Relaxed structures from a DFT study of these cases:
- bulk polar (Pca21) Hf0.5Zr0.5O2; ordered alloy, stress-free
- bulk CsCl-type RuAl; stress-free
- a shorted capacitor of polar (Pca21) Hf0.5Zr0.5O2 (001) between RuAl(110) electrodes; 6 cation planes thick, ordered alloy, CsCl-type RuAl strained to fit the film, abrupt single-domain model

They can include metastable forms, forms that only their symmetry keeps from distorting, and reference structures, such as a clean host or a free molecule. Many lattices were held, and may come from another functional. Learned potentials proposed many of the starting structures, and made any amorphous part.

A periodic stack of film and electrode (30 Al, 18 Hf, 72 O, 30 Ru and 18 Zr atoms), relaxed in r2SCAN+rVV10 with its third lattice vector free:
168
Lattice="5.2453 0 0 0.0046 15.1053 0 -2.1732 1.6821 25.8839" pbc="T T T"
Zr 2.498 7.685 0.013
Zr 2.462 12.62 0.003
Hf 5.007 15.03 0.117
O 0.77 1.601 0.732
O 3.503 6.038 0.721
O 0.812 6.65 0.687
O 3.393 10.98 0.653
O 0.738 11.651 0.705
O 3.362 0.969 0.765
O 1.371 14.05 1.148
O 4.071 3.565 1.198
O 1.432 4.037 1.179
O 4.052 8.645 1.232
O 1.39 9.023 1.282
O 4.01 13.603 1.274
Hf 0.199 2.622 2.485
Zr 2.848 4.989 2.478
Hf 0.198 7.637 2.506
Zr 2.815 9.986 2.528
Hf 0.177 12.656 2.509
Zr 2.77 15.042 2.52
O 4.566 0.93 3.203
O 4.593 5.952 3.247
O 1.956 6.671 3.198
O 4.583 10.97 3.212
O 1.967 11.719 3.153
O 1.918 1.625 3.262
O 1.217 14.049 3.712
O 3.878 3.593 3.765
O 1.24 3.99 3.768
O 3.884 8.604 3.77
O 1.237 9.008 3.786
O 3.866 13.676 3.765
Hf -0.16 9.958 5.046
Zr 2.487 12.654 5.018
Hf -0.134 15.034 5.006
Zr 2.47 2.645 5.056
Hf -0.15 4.945 5.051
Zr 2.465 7.632 5.059
O 0.669 11.709 5.642
O 3.358 0.921 5.701
O 3.328 5.904 5.732
O 0.694 6.655 5.735
O 3.308 10.919 5.668
O 0.73 1.599 5.821
O 1.42 14.054 6.217
O 4.055 3.574 6.345
O 1.402 3.997 6.348
O 4.023 8.589 6.314
O 1.384 9.02 6.315
O 4.062 13.678 6.271
Hf 0.186 12.65 7.487
Zr 2.785 15.065 7.494
Hf 0.224 2.636 7.611
Zr 2.835 4.982 7.608
Hf 0.19 7.658 7.576
Zr 2.824 9.977 7.587
O 2.002 11.774 8.041
O -0.627 10.92 8.133
O 1.975 6.715 8.197
O 4.54 0.969 8.347
O 1.994 1.68 8.284
O -0.624 5.913 8.262
O 1.228 14.083 8.699
O 3.861 13.678 8.776
O 3.935 3.573 8.917
O 1.284 4.009 8.944
O 3.917 8.576 8.859
O 1.235 9.041 8.857
Zr 2.442 12.634 9.968
Hf -0.164 14.922 10.007
Zr 2.433 7.678 10.106
Hf -0.2 9.975 10.124
Zr 2.495 2.697 10.165
Hf -0.216 4.985 10.167
O 3.163 10.815 10.425
O 0.558 11.805 10.412
O 1.011 1.393 10.73
O 3.267 5.926 10.679
O 0.689 6.66 10.759
O 1.347 13.992 11.146
O 3.767 1.144 11.214
O 3.944 13.677 11.324
O 3.882 8.554 11.425
O 1.299 9.049 11.408
O 3.913 3.675 11.535
O 1.234 3.897 11.51
Hf 0.022 2.325 12.307
Hf 0.189 12.641 12.412
Zr 2.786 10.148 12.499
Zr 2.585 14.99 12.522
Hf 0.102 7.685 12.554
O -0.47 10.693 12.595
Zr 2.638 5.049 12.746
O 2.124 12.049 12.668
O 1.875 1.759 13.226
O -0.618 5.789 13.209
O 1.917 6.953 13.246
O 0.61 14.487 13.412
Ru 0.326 9.585 14.677
Ru 3.956 14.587 14.716
Al 2.974 1.897 14.772
Al -0.356 4.593 14.798
Ru 2.134 11.92 14.827
Ru 0.288 2.167 14.874
Ru 3.834 7.005 14.852
Al 1.285 7.138 15.044
Ru 2.247 4.435 15.118
Al 1.363 14.372 15.072
Al 2.984 9.525 15.208
Al -0.531 12.038 15.19
Ru -1.389 3.264 16.869
Ru 0.382 5.782 16.908
Al -0.496 15.842 16.93
Ru 2.134 15.824 16.89
Al -0.511 8.287 16.95
Ru 2.098 8.289 17.048
Al 1.191 10.755 16.974
Al 3.037 13.339 16.952
Al 1.184 3.208 17.069
Al 3.027 5.864 17.067
Ru -1.423 10.819 17.13
Ru 0.414 13.295 17.076
Ru 0.373 1.957 19.039
Al 3.001 2.002 18.966
Al -0.512 4.518 18.997
Ru 2.107 4.511 19.03
Ru -1.334 14.592 19.032
Ru -1.361 7.037 19.09
Al 1.238 7.028 19.072
Ru 0.323 9.54 19.061
Ru 2.13 12.045 19.056
Al 1.298 14.584 19.061
Al 2.945 9.497 19.158
Al -0.496 12.074 19.162
Ru -1.365 3.246 21.04
Al 1.249 3.253 21.105
Al 2.982 5.734 21.088
Ru 0.381 5.768 21.131
Al 1.224 10.786 21.063
Al 3.035 13.327 21.115
Al -0.445 15.845 21.097
Ru 2.177 15.851 21.089
Al -0.534 8.296 21.16
Ru 2.059 8.254 21.21
Ru -1.429 10.782 21.206
Ru 0.417 13.337 21.167
Al 2.918 2.148 22.971
Al -0.448 4.385 22.986
Ru 0.376 1.925 23.221
Ru 2.142 4.588 23.243
Ru -1.516 6.966 23.183
Al 3.037 9.373 23.21
Ru 0.344 9.644 23.194
Al -0.682 12.093 23.224
Ru 1.964 12.103 23.164
Ru -1.123 14.54 23.186
Al 1.514 14.618 23.162
Al 1.073 7.078 23.258
O -1.368 16.461 24.31
O -1.264 5.14 24.494
O 2.025 10.237 24.49
O 1.255 5.887 24.699
O -0.621 10.943 24.695
O 1.382 15.714 24.702
Zr 0.34 4.321 25.841
Hf 2.978 6.647 25.815
Hf 2.959 11.645 25.874
